Relaxed structures from a DFT study of an adlayer of CHC on Si-terminated hexagonal MoSi2(10-11)

They can include metastable forms and reference structures, such as a clean host or a free molecule. Learned potentials proposed many of the starting structures, and made any amorphous part.

A slab (C12H6Mo18Si42), relaxed in rev-vdW-DF2 with the first 27 atoms held:
78
Lattice="10.3614 0 0 -1.1248 10.3002 0 0 0 25" pbc="T T F"
Si 4.466 0.665 6
Si 9.451 2.389 6.018
Si 7.545 4.098 6
Si 2.169 5.822 6.018
Si 0.262 7.532 6
Si 5.248 9.255 6.018
Si 1.502 1.751 6.596
Si 4.58 5.184 6.596
Si 7.659 8.617 6.596
Si 7.383 1.099 7.139
Mo 5.476 2.832 7.148
Si 0.1 4.532 7.139
Mo 8.555 6.265 7.148
Si 3.179 7.965 7.139
Mo 1.273 9.699 7.148
Mo 9.818 0.487 7.717
Mo 2.536 3.92 7.717
Mo 5.614 7.354 7.717
Si 3.408 1.566 8.296
Mo 8.417 3.292 8.287
Si 6.487 4.999 8.296
Mo 1.134 6.726 8.287
Si -0.796 8.433 8.296
Mo 4.213 10.159 8.287
Si 0.491 2.657 8.839
Si 3.57 6.09 8.839
Si 6.649 9.524 8.839
Si 1.402 0.378 9.308
Si 4.473 3.787 9.337
Si 7.547 7.23 9.321
Si 6.349 2.088 9.39
Si 9.418 5.518 9.373
Si 2.148 8.986 9.377
Si 8.726 1.48 10.118
Si 1.412 4.912 10.142
Si 4.495 8.321 10.121
Si 7.247 4.209 10.539
Si 0.005 7.665 10.502
Si 4.266 0.821 10.602
Mo 2.288 2.579 10.553
Mo 5.364 5.983 10.601
Mo 8.494 9.417 10.665
Mo 6.693 0.148 11.058
Mo 9.629 3.686 11.24
Mo 2.361 7.121 11.218
Mo 5.256 2.999 11.583
Si 3.425 4.626 11.649
Mo 8.394 6.459 11.568
Mo 1.14 9.942 11.559
Si 0.385 1.214 11.658
Si 6.49 8.042 11.657
Si 7.513 2.293 12.323
Si 0.336 5.81 12.342
Si 3.448 9.248 12.34
C 1.633 8.217 12.742
C 8.791 4.668 12.753
Si 3.268 1.787 12.907
C 10.088 2.239 13.043
C 2.797 5.679 13.02
C 5.854 9.127 13.026
Si 7.315 10.237 12.966
Si 6 4.869 13.082
Si 9.17 8.283 13.108
Si 1.347 3.187 13.216
Si 4.412 6.627 13.225
C 7.82 5.278 13.527
C 0.6 8.75 13.51
C 8.804 1.722 13.663
C 1.526 5.131 13.67
C 4.604 8.561 13.689
H 8.028 5.791 14.473
H 0.783 9.278 14.454
H 8.608 1.896 14.731
H 1.353 5.35 14.735
C 8.398 8.344 14.787
H 4.431 8.794 14.752
C 7.991 8.268 15.937
H 7.615 8.22 16.938

A slab (C12H6Mo18Si42), relaxed in rev-vdW-DF2 with the first 27 atoms held:
78
Lattice="10.3614 0 0 -1.1248 10.3002 0 0 0 25" pbc="T T F"
Si 4.466 0.665 6
Si 9.451 2.389 6.018
Si 7.545 4.098 6
Si 2.169 5.822 6.018
Si 0.262 7.532 6
Si 5.248 9.255 6.018
Si 1.502 1.751 6.596
Si 4.58 5.184 6.596
Si 7.659 8.617 6.596
Si 7.383 1.099 7.139
Mo 5.476 2.832 7.148
Si 0.1 4.532 7.139
Mo 8.555 6.265 7.148
Si 3.179 7.965 7.139
Mo 1.273 9.699 7.148
Mo 9.818 0.487 7.717
Mo 2.536 3.92 7.717
Mo 5.614 7.354 7.717
Si 3.408 1.566 8.296
Mo 8.417 3.292 8.287
Si 6.487 4.999 8.296
Mo 1.134 6.726 8.287
Si -0.796 8.433 8.296
Mo 4.213 10.159 8.287
Si 0.491 2.657 8.839
Si 3.57 6.09 8.839
Si 6.649 9.524 8.839
Si 1.399 0.366 9.294
Si 4.5 3.798 9.315
Si 6.376 2.123 9.39
Si 9.412 5.543 9.416
Si 7.536 7.239 9.373
Si 2.14 8.962 9.378
Si 8.716 1.446 10.081
Si 1.445 4.921 10.076
Si 4.502 8.334 10.152
Mo 2.331 2.554 10.504
Si 4.268 0.816 10.551
Mo 5.375 5.972 10.62
Si 0.026 7.659 10.561
Mo 8.512 9.411 10.555
Si 7.348 4.256 10.656
Mo 9.794 3.586 11.032
Mo 6.655 0.213 11.076
Mo 2.414 7.138 11.312
Mo 5.263 2.982 11.54
Si 0.358 1.24 11.617
Si 3.398 4.582 11.592
Mo 1.106 9.96 11.557
Mo 8.387 6.511 11.704
Si 6.44 8.085 11.744
Si 7.59 2.326 12.237
Si 0.304 5.692 12.259
Si 3.369 9.33 12.316
Si 3.234 1.805 12.865
C 1.736 8.295 12.851
C 10.052 2.361 12.965
C 2.706 5.567 12.99
Si 9.268 8.531 12.956
C 6.055 9.378 13.032
Si 5.866 4.708 13.146
Si 1.303 3.209 13.176
Si 7.691 10.208 13.231
C 4.802 9.964 13.271
Si 4.291 6.369 13.425
C 8.81 1.8 13.634
C 7.479 5.441 13.573
C 0.657 8.828 13.569
C 1.446 5.078 13.659
H 5.819 0.503 13.968
C 8.466 6.111 14.001
H 0.804 9.392 14.498
H 8.598 2.089 14.675
H 1.279 5.362 14.708
H 9.065 6.391 14.859
C 4.293 7.381 14.937
C 4.284 7.935 16.023
H 4.28 8.438 16.968

A slab (C14H7Mo18Si42), relaxed in rev-vdW-DF2 with the first 27 atoms held:
81
Lattice="10.3614 0 0 -1.1248 10.3002 0 0 0 25" pbc="T T F"
Si 4.466 0.665 6
Si 9.451 2.389 6.018
Si 7.545 4.098 6
Si 2.169 5.822 6.018
Si 0.262 7.532 6
Si 5.248 9.255 6.018
Si 1.502 1.751 6.596
Si 4.58 5.184 6.596
Si 7.659 8.617 6.596
Si 7.383 1.099 7.139
Mo 5.476 2.832 7.148
Si 0.1 4.532 7.139
Mo 8.555 6.265 7.148
Si 3.179 7.965 7.139
Mo 1.273 9.699 7.148
Mo 9.818 0.487 7.717
Mo 2.536 3.92 7.717
Mo 5.614 7.354 7.717
Si 3.408 1.566 8.296
Mo 8.417 3.292 8.287
Si 6.487 4.999 8.296
Mo 1.134 6.726 8.287
Si -0.796 8.433 8.296
Mo 4.213 10.159 8.287
Si 0.491 2.657 8.839
Si 3.57 6.09 8.839
Si 6.649 9.524 8.839
Si 1.394 0.371 9.307
Si 4.465 3.802 9.304
Si 7.544 7.228 9.321
Si 6.334 2.089 9.376
Si 9.418 5.519 9.367
Si 2.146 8.971 9.368
Si 1.413 4.917 10.145
Si 8.683 1.486 10.159
Si 4.502 8.357 10.155
Si 4.187 0.818 10.536
Si 7.266 4.205 10.534
Si -0.005 7.666 10.508
Mo 2.288 2.585 10.573
Mo 5.372 6.002 10.582
Mo 8.451 9.432 10.678
Mo 6.57 0.252 11.219
Mo 9.639 3.69 11.247
Mo 2.371 7.115 11.208
Si 0.37 1.222 11.622
Mo 5.282 3.049 11.554
Si 3.429 4.643 11.631
Mo 8.398 6.439 11.567
Mo 1.117 9.921 11.557
Si 6.518 8.035 11.655
Si 0.355 5.81 12.358
Si 3.433 9.228 12.379
Si 7.549 2.311 12.507
C 8.863 4.674 12.786
C 1.711 8.225 12.766
C 5.95 1.427 12.921
Si 3.032 1.56 12.991
C -0.221 2.244 13.03
Si 6.063 4.977 13.004
C 2.829 5.673 13.03
Si 7.381 10.196 13.009
Si 9.217 8.248 13.102
C 5.916 9.076 13.05
Si 1.384 3.189 13.253
Si 4.429 6.631 13.254
C 4.793 1.915 13.55
C 7.873 5.29 13.541
C 0.642 8.71 13.523
C 8.905 1.689 13.703
C 1.564 5.122 13.685
C 4.65 8.547 13.702
H 4.884 2.522 14.463
H 8.053 5.792 14.498
H 0.797 9.248 14.467
H 1.38 5.366 14.743
H 8.762 1.841 14.783
C 8.45 8.345 14.786
H 4.475 8.796 14.761
C 8.06 8.299 15.944
H 7.697 8.283 16.952

A slab (C14H7Mo18Si42), relaxed in rev-vdW-DF2 with the first 27 atoms held:
81
Lattice="10.3614 0 0 -1.1248 10.3002 0 0 0 25" pbc="T T F"
Si 4.466 0.665 6
Si 9.451 2.389 6.018
Si 7.545 4.098 6
Si 2.169 5.822 6.018
Si 0.262 7.532 6
Si 5.248 9.255 6.018
Si 1.502 1.751 6.596
Si 4.58 5.184 6.596
Si 7.659 8.617 6.596
Si 7.383 1.099 7.139
Mo 5.476 2.832 7.148
Si 0.1 4.532 7.139
Mo 8.555 6.265 7.148
Si 3.179 7.965 7.139
Mo 1.273 9.699 7.148
Mo 9.818 0.487 7.717
Mo 2.536 3.92 7.717
Mo 5.614 7.354 7.717
Si 3.408 1.566 8.296
Mo 8.417 3.292 8.287
Si 6.487 4.999 8.296
Mo 1.134 6.726 8.287
Si -0.796 8.433 8.296
Mo 4.213 10.159 8.287
Si 0.491 2.657 8.839
Si 3.57 6.09 8.839
Si 6.649 9.524 8.839
Si 1.406 0.346 9.298
Si 4.502 3.782 9.313
Si 7.549 7.242 9.349
Si 6.378 2.095 9.366
Si 9.412 5.541 9.412
Si 2.158 8.961 9.374
Si 8.736 1.425 10.046
Si 1.441 4.914 10.033
Si 4.519 8.327 10.125
Mo 2.348 2.551 10.525
Mo 8.518 9.387 10.545
Si 4.281 0.775 10.572
Mo 5.379 5.946 10.639
Si 0.042 7.664 10.556
Si 7.375 4.258 10.673
Mo 9.817 3.575 11.03
Mo 6.666 0.219 11.062
Mo 2.456 7.131 11.286
Si 3.374 4.625 11.537
Si 0.326 1.18 11.605
Mo 5.305 2.961 11.622
Mo 1.111 9.934 11.574
Mo 8.397 6.501 11.686
Si 6.475 8.106 11.699
Si 7.683 2.276 12.176
Si 0.329 5.731 12.229
Si 3.365 9.231 12.423
Si 2.944 1.653 12.895
Si 9.277 8.521 12.929
C 10.018 2.293 12.961
Si 1.176 3.298 13.042
C 2.72 5.507 13.018
C 1.82 8.345 12.964
C 6.079 9.366 13.012
Si 5.859 4.952 13.156
Si 4.146 6.599 13.314
C 4.83 9.962 13.253
Si 7.71 10.159 13.313
C 4.32 2.651 13.464
C 7.511 5.502 13.606
C 0.64 8.79 13.581
C 8.793 1.751 13.664
C 1.434 5.088 13.66
H 5.855 0.481 13.974
C 5.395 3.314 13.969
C 8.543 6.153 13.961
H 0.715 9.397 14.496
H 8.571 2.106 14.681
H 6.104 2.893 14.7
H 1.265 5.347 14.713
H 9.185 6.409 14.798
C 4.216 7.393 14.953
C 4.301 7.834 16.086
H 4.372 8.233 17.077

A slab (C14H7Mo18Si42), relaxed in rev-vdW-DF2 with the first 27 atoms held:
81
Lattice="10.3614 0 0 -1.1248 10.3002 0 0 0 25" pbc="T T F"
Si 4.466 0.665 6
Si 9.451 2.389 6.018
Si 7.545 4.098 6
Si 2.169 5.822 6.018
Si 0.262 7.532 6
Si 5.248 9.255 6.018
Si 1.502 1.751 6.596
Si 4.58 5.184 6.596
Si 7.659 8.617 6.596
Si 7.383 1.099 7.139
Mo 5.476 2.832 7.148
Si 0.1 4.532 7.139
Mo 8.555 6.265 7.148
Si 3.179 7.965 7.139
Mo 1.273 9.699 7.148
Mo 9.818 0.487 7.717
Mo 2.536 3.92 7.717
Mo 5.614 7.354 7.717
Si 3.408 1.566 8.296
Mo 8.417 3.292 8.287
Si 6.487 4.999 8.296
Mo 1.134 6.726 8.287
Si -0.796 8.433 8.296
Mo 4.213 10.159 8.287
Si 0.491 2.657 8.839
Si 3.57 6.09 8.839
Si 6.649 9.524 8.839
Si 1.398 0.367 9.323
Si 6.367 2.08 9.345
Si 4.486 3.782 9.313
Si 7.555 7.207 9.342
Si 9.438 5.52 9.367
Si 2.137 8.976 9.383
Si 8.734 1.447 10.07
Si 1.432 4.943 10.086
Si 4.482 8.334 10.126
Si 4.304 0.786 10.589
Mo 2.357 2.607 10.552
Si 7.337 4.222 10.603
Mo 5.42 5.932 10.567
Si 0.012 7.664 10.571
Mo 8.489 9.366 10.598
Mo 6.722 0.207 11.144
Mo 9.755 3.619 11.081
Mo 2.392 7.18 11.293
Mo 5.287 2.951 11.582
Si 3.443 4.744 11.574
Mo 8.377 6.436 11.629
Si 6.409 8.059 11.648
Mo 1.11 10.004 11.593
Si 0.265 1.176 11.701
Si 7.599 2.322 12.257
Si 0.313 5.766 12.263
Si 3.278 9.167 12.53
Si 3.196 1.744 12.881
Si 1.403 3.371 12.944
C -0.164 2.455 13.007
C 2.71 5.603 13.047
C 1.669 8.387 12.997
Si 9.142 8.516 12.977
C 5.991 9.231 13.005
Si 5.801 5.486 13.105
C 8.966 3.109 13.216
Si 7.497 10.29 13.246
C 4.772 9.885 13.286
C 4.39 3.005 13.44
C 8.014 7.221 13.559
C 0.495 8.861 13.594
C 1.437 5.101 13.659
Si 3.91 6.796 13.69
C 5.537 3.707 13.782
H 8.885 3.947 13.914
C 7.426 6.048 13.88
H 5.869 0.4 14.023
H 6.262 3.311 14.512
H 0.581 9.466 14.508
H 1.264 5.296 14.726
H 7.778 5.463 14.747
C 3.431 7.416 15.342
C 3.247 7.822 16.477
H 3.079 8.176 17.475

A slab (C18H9Mo18Si42), relaxed in rev-vdW-DF2 with the first 27 atoms held:
87
Lattice="10.3614 0 0 -1.1248 10.3002 0 0 0 25" pbc="T T F"
Si 4.466 0.665 6
Si 9.451 2.389 6.018
Si 7.545 4.098 6
Si 2.169 5.822 6.018
Si 0.262 7.532 6
Si 5.248 9.255 6.018
Si 1.502 1.751 6.596
Si 4.58 5.184 6.596
Si 7.659 8.617 6.596
Si 7.383 1.099 7.139
Mo 5.476 2.832 7.148
Si 0.1 4.532 7.139
Mo 8.555 6.265 7.148
Si 3.179 7.965 7.139
Mo 1.273 9.699 7.148
Mo 9.818 0.487 7.717
Mo 2.536 3.92 7.717
Mo 5.614 7.354 7.717
Si 3.408 1.566 8.296
Mo 8.417 3.292 8.287
Si 6.487 4.999 8.296
Mo 1.134 6.726 8.287
Si -0.796 8.433 8.296
Mo 4.213 10.159 8.287
Si 0.491 2.657 8.839
Si 3.57 6.09 8.839
Si 6.649 9.524 8.839
Si 1.393 0.361 9.328
Si 6.351 2.076 9.341
Si 4.481 3.77 9.318
Si 7.564 7.219 9.338
Si 9.467 5.521 9.352
Si 2.138 8.996 9.397
Si 8.76 1.452 10.055
Si 1.454 4.893 10.075
Si 4.479 8.352 10.109
Mo 2.393 2.514 10.461
Si 7.355 4.235 10.548
Si 4.316 0.801 10.643
Si 0.022 7.635 10.581
Mo 5.323 5.948 10.679
Mo 8.514 9.385 10.671
Mo 9.728 3.656 11.053
Mo 6.744 0.206 11.162
Mo 2.413 7.169 11.28
Mo 5.385 3.019 11.53
Si 3.32 4.519 11.623
Mo 8.353 6.391 11.605
Si 6.403 8.029 11.647
Mo 1.093 10.027 11.617
Si 0.353 1.327 11.742
Si 7.636 2.34 12.161
Si 0.352 5.65 12.258
Si 3.266 9.229 12.501
Si 2.828 1.901 12.973
Si 6.018 5.093 13.014
C 2.68 5.492 13.031
Si 9.217 8.32 12.959
C 1.718 8.37 12.994
C 5.985 9.204 13.007
Si 7.533 10.202 12.997
C -0.147 2.582 13.057
C 8.927 3.118 13.192
Si 4.096 6.611 13.211
C 4.389 2.806 13.326
C 4.778 9.877 13.283
C 7.964 7.134 13.542
C 0.525 8.798 13.596
C 1.427 5.135 13.782
C 5.449 3.494 13.857
H 8.745 3.897 13.938
C 7.441 5.939 13.911
H 5.876 0.386 14.023
Si 1.269 3.244 14.08
H 0.566 9.425 14.497
H 6.106 3.068 14.634
C 9.057 0.363 14.713
H 1.27 5.737 14.692
H 7.804 5.437 14.825
C 4.272 7.327 14.876
C 9.284 0.556 15.894
C 1.065 3.058 15.896
C 4.386 7.694 16.031
H 9.509 0.763 16.92
H 4.491 8.037 17.041
C 1.081 3.055 17.115
H 1.093 3.043 18.186

A slab (C18H9Mo18Si42), relaxed in rev-vdW-DF2 with the first 27 atoms held:
87
Lattice="10.3614 0 0 -1.1248 10.3002 0 0 0 25" pbc="T T F"
Si 4.466 0.665 6
Si 9.451 2.389 6.018
Si 7.545 4.098 6
Si 2.169 5.822 6.018
Si 0.262 7.532 6
Si 5.248 9.255 6.018
Si 1.502 1.751 6.596
Si 4.58 5.184 6.596
Si 7.659 8.617 6.596
Si 7.383 1.099 7.139
Mo 5.476 2.832 7.148
Si 0.1 4.532 7.139
Mo 8.555 6.265 7.148
Si 3.179 7.965 7.139
Mo 1.273 9.699 7.148
Mo 9.818 0.487 7.717
Mo 2.536 3.92 7.717
Mo 5.614 7.354 7.717
Si 3.408 1.566 8.296
Mo 8.417 3.292 8.287
Si 6.487 4.999 8.296
Mo 1.134 6.726 8.287
Si -0.796 8.433 8.296
Mo 4.213 10.159 8.287
Si 0.491 2.657 8.839
Si 3.57 6.09 8.839
Si 6.649 9.524 8.839
Si 1.393 0.361 9.329
Si 6.351 2.076 9.341
Si 4.481 3.77 9.318
Si 7.564 7.219 9.338
Si 9.467 5.52 9.352
Si 2.138 8.996 9.397
Si 8.76 1.452 10.055
Si 1.454 4.893 10.075
Si 4.48 8.352 10.108
Mo 2.393 2.514 10.461
Si 7.354 4.236 10.548
Si 4.316 0.801 10.643
Si 0.022 7.634 10.581
Mo 5.322 5.949 10.681
Mo 8.515 9.384 10.672
Mo 9.728 3.655 11.053
Mo 6.743 0.206 11.162
Mo 2.413 7.169 11.28
Mo 5.385 3.018 11.53
Si 3.319 4.519 11.624
Mo 8.353 6.391 11.604
Si 6.403 8.029 11.647
Mo 1.093 10.027 11.618
Si 0.353 1.327 11.742
Si 7.636 2.34 12.16
Si 0.351 5.649 12.257
Si 3.267 9.229 12.501
Si 2.828 1.902 12.975
Si 6.02 5.092 13.013
C 2.68 5.492 13.031
Si 9.218 8.318 12.957
C 1.719 8.37 12.994
C 5.987 9.205 13.007
Si 7.535 10.202 12.994
C -0.147 2.582 13.056
C 8.927 3.117 13.193
Si 4.097 6.61 13.208
C 4.389 2.806 13.326
C 4.779 9.877 13.283
C 7.964 7.133 13.541
C 0.526 8.797 13.596
C 1.426 5.135 13.781
C 5.45 3.494 13.857
H 8.745 3.894 13.94
C 7.441 5.939 13.91
H 5.877 0.387 14.023
Si 1.267 3.245 14.082
H 0.566 9.422 14.498
H 6.106 3.069 14.635
C 9.073 0.353 14.709
H 1.27 5.738 14.692
H 7.806 5.437 14.824
C 4.281 7.324 14.873
C 9.31 0.531 15.891
C 1.046 3.07 15.897
C 4.396 7.688 16.03
H 9.549 0.726 16.916
H 4.502 8.028 17.04
C 1.042 3.086 17.116
H 1.033 3.092 18.187

A slab (C18H9Mo18Si42), relaxed in rev-vdW-DF2 with the first 27 atoms held:
87
Lattice="10.3614 0 0 -1.1248 10.3002 0 0 0 25" pbc="T T F"
Si 4.466 0.665 6
Si 9.451 2.389 6.018
Si 7.545 4.098 6
Si 2.169 5.822 6.018
Si 0.262 7.532 6
Si 5.248 9.255 6.018
Si 1.502 1.751 6.596
Si 4.58 5.184 6.596
Si 7.659 8.617 6.596
Si 7.383 1.099 7.139
Mo 5.476 2.832 7.148
Si 0.1 4.532 7.139
Mo 8.555 6.265 7.148
Si 3.179 7.965 7.139
Mo 1.273 9.699 7.148
Mo 9.818 0.487 7.717
Mo 2.536 3.92 7.717
Mo 5.614 7.354 7.717
Si 3.408 1.566 8.296
Mo 8.417 3.292 8.287
Si 6.487 4.999 8.296
Mo 1.134 6.726 8.287
Si -0.796 8.433 8.296
Mo 4.213 10.159 8.287
Si 0.491 2.657 8.839
Si 3.57 6.09 8.839
Si 6.649 9.524 8.839
Si 1.393 0.367 9.309
Si 4.485 3.771 9.31
Si 7.552 7.247 9.334
Si 6.37 2.099 9.37
Si 9.429 5.56 9.417
Si 2.144 8.985 9.393
Si 8.757 1.449 10.082
Si 1.431 4.886 10.068
Si 4.495 8.354 10.128
Mo 2.399 2.511 10.454
Mo 8.559 9.391 10.5
Si 4.321 0.809 10.634
Si 7.359 4.291 10.607
Mo 5.346 5.956 10.611
Si 0.05 7.654 10.576
Mo 9.733 3.644 11.061
Mo 6.745 0.217 11.171
Mo 2.433 7.158 11.284
Mo 5.359 3.055 11.563
Si 3.305 4.561 11.594
Mo 8.371 6.537 11.649
Mo 1.069 10.028 11.605
Si 0.298 1.284 11.745
Si 6.418 8.07 11.667
Si 7.623 2.338 12.168
Si 0.33 5.651 12.263
Si 3.285 9.24 12.451
Si 2.794 1.862 12.942
Si 9.194 8.56 12.915
C 2.671 5.489 13.042
C 1.727 8.375 12.955
C -0.165 2.536 13.073
Si 5.848 5.003 13.136
C 5.984 9.208 13.059
C 8.922 3.107 13.189
Si 4.088 6.6 13.326
C 4.769 9.883 13.285
C 4.379 2.641 13.379
Si 7.542 10.09 13.448
C 7.426 5.734 13.607
C 0.55 8.844 13.565
C 1.411 5.12 13.778
C 5.404 3.331 13.933
H 8.734 3.897 13.922
H 5.835 0.374 14.041
C 8.404 6.48 13.96
Si 1.259 3.223 14.065
H 0.638 9.461 14.472
H 6.105 2.928 14.681
H 1.259 5.707 14.701
H 9.006 6.721 14.835
C 8.459 0.684 15.024
C 4.124 7.387 14.968
C 1.094 2.952 15.871
C 8.339 1.231 16.107
C 4.173 7.832 16.101
H 8.264 1.728 17.053
C 1.098 2.798 17.08
H 4.221 8.238 17.091
H 1.096 2.653 18.141

A slab (C18H9Mo18Si42), relaxed in rev-vdW-DF2 with the first 27 atoms held:
87
Lattice="10.3614 0 0 -1.1248 10.3002 0 0 0 25" pbc="T T F"
Si 4.466 0.665 6
Si 9.451 2.389 6.018
Si 7.545 4.098 6
Si 2.169 5.822 6.018
Si 0.262 7.532 6
Si 5.248 9.255 6.018
Si 1.502 1.751 6.596
Si 4.58 5.184 6.596
Si 7.659 8.617 6.596
Si 7.383 1.099 7.139
Mo 5.476 2.832 7.148
Si 0.1 4.532 7.139
Mo 8.555 6.265 7.148
Si 3.179 7.965 7.139
Mo 1.273 9.699 7.148
Mo 9.818 0.487 7.717
Mo 2.536 3.92 7.717
Mo 5.614 7.354 7.717
Si 3.408 1.566 8.296
Mo 8.417 3.292 8.287
Si 6.487 4.999 8.296
Mo 1.134 6.726 8.287
Si -0.796 8.433 8.296
Mo 4.213 10.159 8.287
Si 0.491 2.657 8.839
Si 3.57 6.09 8.839
Si 6.649 9.524 8.839
Si 1.393 0.365 9.31
Si 4.47 3.791 9.31
Si 7.549 7.221 9.315
Si 6.348 2.08 9.362
Si 9.433 5.511 9.352
Si 2.159 8.96 9.356
Si 8.688 1.472 10.147
Si 1.436 4.902 10.113
Si 4.526 8.345 10.119
Si 4.199 0.814 10.497
Si 7.24 4.206 10.534
Si -0.038 7.682 10.498
Mo 2.257 2.547 10.689
Mo 5.333 5.989 10.686
Mo 8.428 9.414 10.658
Mo 6.592 0.222 11.186
Mo 9.687 3.659 11.197
Mo 2.372 7.109 11.205
Mo 5.285 3.005 11.536
Mo 1.126 9.846 11.547
Mo 8.405 6.408 11.556
Si 0.35 1.143 11.653
Si 3.421 4.581 11.68
Si 6.511 8.005 11.667
Si 0.344 5.832 12.297
Si 3.465 9.324 12.287
Si 7.501 2.262 12.521
C 8.664 4.521 12.634
C 1.4 8.051 12.674
C 5.936 1.352 12.905
Si 1.157 3.322 13.015
Si 4.193 6.793 13.017
C 5.861 9.054 13.046
Si 3.004 1.373 13.056
C 10.095 2.17 13.054
Si 5.953 4.813 13.1
C 2.763 5.623 13.056
Si 7.347 10.161 13.051
Si 9.021 8.209 13.182
C 4.763 1.813 13.509
C 7.789 5.172 13.466
C 0.484 8.679 13.491
C 8.85 1.662 13.72
C 1.473 5.124 13.685
C 4.562 8.58 13.681
H 4.843 2.411 14.429
H 8.056 5.57 14.452
H 0.741 9.125 14.46
C 2.194 1.51 14.722
H 1.282 5.333 14.748
H 4.377 8.803 14.742
H 8.708 1.842 14.795
C 5.245 4.974 14.803
C 8.365 8.04 14.9
C 1.791 1.459 15.876
C 4.869 4.972 15.966
C 7.96 7.853 16.037
H 1.407 1.425 16.875
H 4.512 4.971 16.977
H 7.589 7.696 17.029

A slab (C20H10Mo18Si42), relaxed in rev-vdW-DF2 with the first 27 atoms held:
90
Lattice="10.3614 0 0 -1.1248 10.3002 0 0 0 25" pbc="T T F"
Si 4.466 0.665 6
Si 9.451 2.389 6.018
Si 7.545 4.098 6
Si 2.169 5.822 6.018
Si 0.262 7.532 6
Si 5.248 9.255 6.018
Si 1.502 1.751 6.596
Si 4.58 5.184 6.596
Si 7.659 8.617 6.596
Si 7.383 1.099 7.139
Mo 5.476 2.832 7.148
Si 0.1 4.532 7.139
Mo 8.555 6.265 7.148
Si 3.179 7.965 7.139
Mo 1.273 9.699 7.148
Mo 9.818 0.487 7.717
Mo 2.536 3.92 7.717
Mo 5.614 7.354 7.717
Si 3.408 1.566 8.296
Mo 8.417 3.292 8.287
Si 6.487 4.999 8.296
Mo 1.134 6.726 8.287
Si -0.796 8.433 8.296
Mo 4.213 10.159 8.287
Si 0.491 2.657 8.839
Si 3.57 6.09 8.839
Si 6.649 9.524 8.839
Si 6.346 2.093 9.342
Si 4.463 3.792 9.319
Si 7.548 7.235 9.296
Si 1.405 0.35 9.352
Si 9.444 5.531 9.351
Si 2.151 8.941 9.406
Si 8.727 1.48 10.102
Si 1.437 4.911 10.133
Si 4.455 8.353 10.159
Si 7.253 4.25 10.474
Si -0.018 7.676 10.506
Si 4.204 0.707 10.605
Mo 2.262 2.531 10.709
Mo 5.343 5.982 10.657
Mo 8.423 9.418 10.669
Mo 6.642 0.246 11.129
Mo 9.64 3.683 11.188
Mo 2.35 7.051 11.185
Mo 5.335 3.011 11.538
Mo 8.371 6.42 11.518
Si 6.476 8.031 11.626
Mo 1.116 9.836 11.641
Si 0.363 1.131 11.695
Si 3.419 4.568 11.69
Si 7.631 2.418 12.274
Si 0.338 5.902 12.312
C 5.576 1.095 12.519
C 8.741 4.656 12.676
Si 4.17 6.835 12.924
C 10.024 2.192 13.031
Si 1.109 3.344 13.046
C 1.659 8.153 12.982
Si 9.029 8.238 13.036
C 5.809 9.089 12.97
Si 7.264 10.212 12.989
Si 2.95 1.433 13.075
Si 5.963 4.835 13.113
C 2.772 5.621 13.053
C 4.784 1.759 13.432
C 7.79 5.254 13.476
C 0.41 8.602 13.506
C 8.734 1.702 13.674
C 1.455 5.154 13.669
C 4.642 8.54 13.741
Si 2.901 9.287 13.673
H 5.12 2.093 14.421
H 8.018 5.725 14.44
H 0.438 9.119 14.48
C 2.175 2.102 14.639
H 8.556 1.909 14.739
H 1.289 5.333 14.742
C 8.209 8.342 14.7
C 5.283 4.823 14.829
H 4.873 8.421 14.817
C 2.554 9.701 15.437
C 1.923 2.423 15.798
C 7.772 8.276 15.84
C 4.927 4.747 15.994
C 2.465 9.859 16.642
H 1.643 2.732 16.785
H 7.365 8.227 16.83
H 4.592 4.691 17.01
H 2.363 10.007 17.697

A slab (C20H10Mo18Si42), relaxed in rev-vdW-DF2 with the first 27 atoms held:
90
Lattice="10.3614 0 0 -1.1248 10.3002 0 0 0 25" pbc="T T F"
Si 4.466 0.665 6
Si 9.451 2.389 6.018
Si 7.545 4.098 6
Si 2.169 5.822 6.018
Si 0.262 7.532 6
Si 5.248 9.255 6.018
Si 1.502 1.751 6.596
Si 4.58 5.184 6.596
Si 7.659 8.617 6.596
Si 7.383 1.099 7.139
Mo 5.476 2.832 7.148
Si 0.1 4.532 7.139
Mo 8.555 6.265 7.148
Si 3.179 7.965 7.139
Mo 1.273 9.699 7.148
Mo 9.818 0.487 7.717
Mo 2.536 3.92 7.717
Mo 5.614 7.354 7.717
Si 3.408 1.566 8.296
Mo 8.417 3.292 8.287
Si 6.487 4.999 8.296
Mo 1.134 6.726 8.287
Si -0.796 8.433 8.296
Mo 4.213 10.159 8.287
Si 0.491 2.657 8.839
Si 3.57 6.09 8.839
Si 6.649 9.524 8.839
Si 1.399 0.34 9.325
Si 4.486 3.818 9.325
Si 7.546 7.225 9.33
Si 6.354 2.118 9.375
Si 9.437 5.537 9.391
Si 2.18 8.922 9.355
Si 8.691 1.464 10.089
Si 1.446 4.883 10.069
Si 4.567 8.352 10.133
Si 4.19 0.759 10.51
Mo 8.497 9.418 10.458
Si 7.358 4.265 10.612
Mo 5.447 6.007 10.61
Si 0.125 7.548 10.621
Mo 2.304 2.474 10.695
Mo 9.802 3.591 11.096
Mo 2.536 7.038 11.073
Mo 6.544 0.295 11.225
Si 0.204 1.091 11.625
Mo 5.3 3.071 11.6
Mo 8.387 6.486 11.597
Mo 1.104 9.803 11.612
Si 3.343 4.595 11.72
Si 6.632 8.26 11.773
Si 7.654 2.407 12.314
Si 3.412 9.17 12.251
Si 9.252 8.607 12.61
C 5.665 1.258 12.72
Si -0.004 5.518 12.723
Si 4.453 6.829 12.938
Si 2.951 1.504 12.954
C 9.904 2.022 13.048
C 2.872 5.866 13.012
Si 0.975 3.159 13.114
C 1.584 6.401 13.182
C 5.894 9.239 13.176
Si 5.957 4.837 13.271
C 7.668 5.471 13.312
C 1.773 0.255 13.533
C 4.698 1.84 13.526
C 4.592 8.595 13.658
C 8.628 1.787 13.837
C 0.163 9.307 13.777
C 8.85 5.852 13.871
H 1.491 7.263 13.852
Si 7.913 0.086 14.393
H 4.911 2.275 14.507
H 0.482 8.706 14.64
H 8.557 2.448 14.721
H 4.317 8.732 14.713
C 1.413 3.68 14.808
H 8.903 6.469 14.781
C 5.446 4.631 15.035
C 7.914 9.386 15.467
C 6.666 0.555 15.672
C 1.692 3.945 15.964
C 5.213 4.52 16.227
C 8.478 8.706 16.306
C 5.887 0.802 16.573
H 1.938 4.192 16.977
H 8.991 8.115 17.04
H 5.022 4.427 17.277
H 5.19 1.029 17.354
